Relaxed structures from a DFT study of the reaction SiCl3* + H* → SiCl2* + HCl(g) (elimination from an adsorbed fragment; the group's Cl leaves with the other site's H, and its Si atom bonds to that site) at the two atoms of one dimer (Si-SiCl3 and Si-H) on otherwise H-covered Si(001)-2×1

They can include metastable forms and reference structures, such as a clean host or a free molecule. Learned potentials proposed many of the starting structures, and made any amorphous part.

A slab (Cl3H47Si113), relaxed in r2SCAN+rVV10 with the first 64 atoms held:
163
Lattice="15.3748 0 0 0 15.3748 0 0 0 25" pbc="T T F"
H 1.922 0.789 6
H 5.766 0.789 6
H 9.609 0.789 6
H 13.453 0.789 6
H 1.922 3.055 6
H 5.766 3.055 6
H 9.609 3.055 6
H 13.453 3.055 6
H 1.922 4.633 6
H 5.766 4.633 6
H 9.609 4.633 6
H 13.453 4.633 6
H 1.922 6.899 6
H 5.766 6.899 6
H 9.609 6.899 6
H 13.453 6.899 6
H 1.922 8.476 6
H 5.766 8.476 6
H 9.609 8.476 6
H 13.453 8.476 6
H 1.922 10.742 6
H 5.766 10.742 6
H 9.609 10.742 6
H 13.453 10.742 6
H 1.922 12.32 6
H 5.766 12.32 6
H 9.609 12.32 6
H 13.453 12.32 6
H 1.922 14.586 6
H 5.766 14.586 6
H 9.609 14.586 6
H 13.453 14.586 6
Si 1.922 1.922 6.968
Si 5.766 1.922 6.968
Si 9.609 1.922 6.968
Si 13.453 1.922 6.968
Si 1.922 5.766 6.968
Si 5.766 5.766 6.968
Si 9.609 5.766 6.968
Si 13.453 5.766 6.968
Si 1.922 9.609 6.968
Si 5.766 9.609 6.968
Si 9.609 9.609 6.968
Si 13.453 9.609 6.968
Si 1.922 13.453 6.968
Si 5.766 13.453 6.968
Si 9.609 13.453 6.968
Si 13.453 13.453 6.968
Si 0 1.922 8.327
Si 3.844 1.922 8.327
Si 7.687 1.922 8.327
Si 11.531 1.922 8.327
Si 0 5.766 8.327
Si 3.844 5.766 8.327
Si 7.687 5.766 8.327
Si 11.531 5.766 8.327
Si 0 9.609 8.327
Si 3.844 9.609 8.327
Si 7.687 9.609 8.327
Si 11.531 9.609 8.327
Si 0 13.453 8.327
Si 3.844 13.453 8.327
Si 7.687 13.453 8.327
Si 11.531 13.453 8.327
Si 3.877 0 9.684
Si 7.654 0 9.683
Si 11.568 0 9.681
Si 15.345 0 9.683
Si 3.875 3.844 9.684
Si 7.653 3.844 9.685
Si 11.565 3.843 9.682
Si 15.342 3.844 9.685
Si 3.876 7.687 9.686
Si 7.652 7.687 9.685
Si 11.563 7.687 9.684
Si 15.343 7.687 9.685
Si 3.875 11.531 9.684
Si 7.653 11.531 9.685
Si 11.565 11.531 9.682
Si 15.342 11.53 9.685
Si 1.924 0 10.959
Si 9.613 0 10.951
Si 1.922 3.844 10.96
Si 9.61 3.842 10.955
Si 1.922 7.687 10.962
Si 9.607 7.687 10.959
Si 1.922 11.53 10.96
Si 9.61 11.533 10.955
Si 5.765 0 11.126
Si 13.456 0 11.122
Si 5.763 3.844 11.127
Si 13.451 3.844 11.125
Si 5.764 7.688 11.131
Si 13.452 7.687 11.124
Si 5.763 11.531 11.127
Si 13.452 11.531 11.125
Si 1.924 1.922 12.275
Si 9.614 1.919 12.268
Si 1.922 5.765 12.278
Si 9.608 5.763 12.272
Si 1.923 9.61 12.279
Si 9.609 9.612 12.272
Si 1.924 13.453 12.275
Si 9.614 13.456 12.268
Si 5.765 1.922 12.528
Si 13.457 1.92 12.524
Si 5.755 5.764 12.533
Si 13.45 5.767 12.526
Si 5.755 9.61 12.533
Si 13.45 9.608 12.526
Si 5.765 13.453 12.528
Si 13.457 13.455 12.524
Si 0.111 1.921 13.767
Si 3.735 1.923 13.771
Si 7.802 1.918 13.758
Si 11.427 1.919 13.761
Si 7.792 5.746 13.761
Si 0.104 5.762 13.766
Si 3.729 5.767 13.783
Si 11.418 5.765 13.769
Si 0.104 9.611 13.765
Si 3.729 9.607 13.783
Si 7.792 9.629 13.761
Si 11.418 9.61 13.769
Si 0.111 13.453 13.767
Si 3.735 13.452 13.771
Si 7.802 13.457 13.758
Si 11.427 13.457 13.761
Si 0.718 0 14.987
Si 3.127 0 14.989
Si 8.409 0 14.983
Si 10.817 0 14.984
Si 0.714 3.843 14.988
Si 3.123 3.842 14.995
Si 8.418 3.829 14.987
Si 10.822 3.838 14.982
Si 0.7 7.687 14.982
Si 3.104 7.687 14.999
Si 8.397 7.688 14.952
Si 10.811 7.688 14.996
Si 0.714 11.531 14.988
Si 3.123 11.533 14.995
Si 8.418 11.546 14.986
Si 10.822 11.537 14.982
H 0.181 -0.001 16.38
H 3.661 0 16.382
H 7.87 0 16.375
H 11.354 0 16.377
H 0.174 3.841 16.38
H 3.653 3.836 16.39
H 7.901 3.797 16.383
H 11.357 3.84 16.376
H 0.159 7.687 16.373
H 3.6 7.686 16.402
H 11.325 7.688 16.396
H 0.174 11.533 16.38
H 3.653 11.539 16.39
H 11.357 11.536 16.376
H 7.902 11.578 16.383
Si 7.335 7.693 17.038
Cl 6.104 9.327 17.24
Cl 6.118 6.052 17.258
Cl 8.653 7.71 18.604

A slab (Cl2H46Si113), relaxed in r2SCAN+rVV10 with the first 64 atoms held:
161
Lattice="15.3748 0 0 0 15.3748 0 0 0 25" pbc="T T F"
H 1.922 0.789 6
H 5.766 0.789 6
H 9.609 0.789 6
H 13.453 0.789 6
H 1.922 3.055 6
H 5.766 3.055 6
H 9.609 3.055 6
H 13.453 3.055 6
H 1.922 4.633 6
H 5.766 4.633 6
H 9.609 4.633 6
H 13.453 4.633 6
H 1.922 6.899 6
H 5.766 6.899 6
H 9.609 6.899 6
H 13.453 6.899 6
H 1.922 8.476 6
H 5.766 8.476 6
H 9.609 8.476 6
H 13.453 8.476 6
H 1.922 10.742 6
H 5.766 10.742 6
H 9.609 10.742 6
H 13.453 10.742 6
H 1.922 12.32 6
H 5.766 12.32 6
H 9.609 12.32 6
H 13.453 12.32 6
H 1.922 14.586 6
H 5.766 14.586 6
H 9.609 14.586 6
H 13.453 14.586 6
Si 1.922 1.922 6.968
Si 5.766 1.922 6.968
Si 9.609 1.922 6.968
Si 13.453 1.922 6.968
Si 1.922 5.766 6.968
Si 5.766 5.766 6.968
Si 9.609 5.766 6.968
Si 13.453 5.766 6.968
Si 1.922 9.609 6.968
Si 5.766 9.609 6.968
Si 9.609 9.609 6.968
Si 13.453 9.609 6.968
Si 1.922 13.453 6.968
Si 5.766 13.453 6.968
Si 9.609 13.453 6.968
Si 13.453 13.453 6.968
Si 0 1.922 8.327
Si 3.844 1.922 8.327
Si 7.687 1.922 8.327
Si 11.531 1.922 8.327
Si 0 5.766 8.327
Si 3.844 5.766 8.327
Si 7.687 5.766 8.327
Si 11.531 5.766 8.327
Si 0 9.609 8.327
Si 3.844 9.609 8.327
Si 7.687 9.609 8.327
Si 11.531 9.609 8.327
Si 0 13.453 8.327
Si 3.844 13.453 8.327
Si 7.687 13.453 8.327
Si 11.531 13.453 8.327
Si 3.876 0 9.683
Si 7.653 0 9.682
Si 11.565 0 9.682
Si 15.343 0 9.683
Si 3.875 3.843 9.682
Si 7.653 3.843 9.681
Si 11.566 3.843 9.681
Si 15.344 3.843 9.682
Si 3.879 7.687 9.688
Si 7.661 7.687 9.692
Si 11.558 7.687 9.692
Si 15.339 7.687 9.687
Si 3.875 11.532 9.682
Si 7.653 11.532 9.681
Si 11.566 11.532 9.681
Si 15.344 11.532 9.682
Si 9.609 3.84 10.949
Si 9.609 11.534 10.949
Si 1.922 0 10.958
Si 9.609 0 10.951
Si 1.922 3.844 10.959
Si 1.922 7.687 10.959
Si 9.609 7.687 10.983
Si 1.922 11.531 10.959
Si 5.764 0 11.124
Si 13.454 0 11.124
Si 5.764 3.84 11.121
Si 13.455 3.841 11.122
Si 5.77 7.687 11.133
Si 13.448 7.687 11.133
Si 5.764 11.534 11.121
Si 13.455 11.534 11.121
Si 1.922 1.922 12.274
Si 9.609 1.92 12.264
Si 9.609 5.749 12.285
Si 1.922 5.765 12.275
Si 1.922 9.609 12.275
Si 9.609 9.625 12.285
Si 1.922 13.453 12.274
Si 9.609 13.454 12.264
Si 5.764 1.921 12.525
Si 13.455 1.921 12.525
Si 5.76 5.757 12.528
Si 13.458 5.757 12.529
Si 5.76 9.618 12.528
Si 13.458 9.618 12.528
Si 5.764 13.454 12.525
Si 13.455 13.454 12.525
Si 0.109 1.922 13.768
Si 3.734 1.922 13.768
Si 7.798 1.917 13.757
Si 11.42 1.917 13.757
Si 7.79 5.718 13.771
Si 11.428 5.719 13.772
Si 0.112 5.764 13.771
Si 3.732 5.764 13.771
Si 0.111 9.611 13.771
Si 3.732 9.611 13.771
Si 7.79 9.656 13.772
Si 11.428 9.656 13.772
Si 0.109 13.453 13.768
Si 3.734 13.453 13.768
Si 7.799 13.458 13.757
Si 11.42 13.458 13.757
Si 8.372 7.687 14.9
Si 10.845 7.688 14.9
Si 0.718 0 14.987
Si 3.126 0 14.987
Si 8.406 0 14.979
Si 10.813 0 14.979
Si 0.718 3.841 14.99
Si 3.126 3.842 14.99
Si 8.405 3.813 15.01
Si 10.814 3.813 15.01
Si 0.718 7.687 14.99
Si 3.127 7.687 14.989
Si 0.718 11.533 14.99
Si 3.126 11.533 14.99
Si 8.404 11.562 15.01
Si 10.814 11.562 15.01
H 0.182 -0.001 16.381
H 3.662 0 16.381
H 7.867 0 16.371
H 11.352 0.001 16.371
H 0.181 3.841 16.383
H 3.663 3.842 16.383
H 7.845 3.791 16.392
H 11.373 3.791 16.392
H 0.183 7.686 16.383
H 3.662 7.687 16.383
H 0.181 11.534 16.383
H 3.663 11.534 16.383
H 7.845 11.584 16.392
H 11.373 11.583 16.392
Si 9.607 7.688 16.85
Cl 9.61 6.014 18.039
Cl 9.608 9.362 18.039
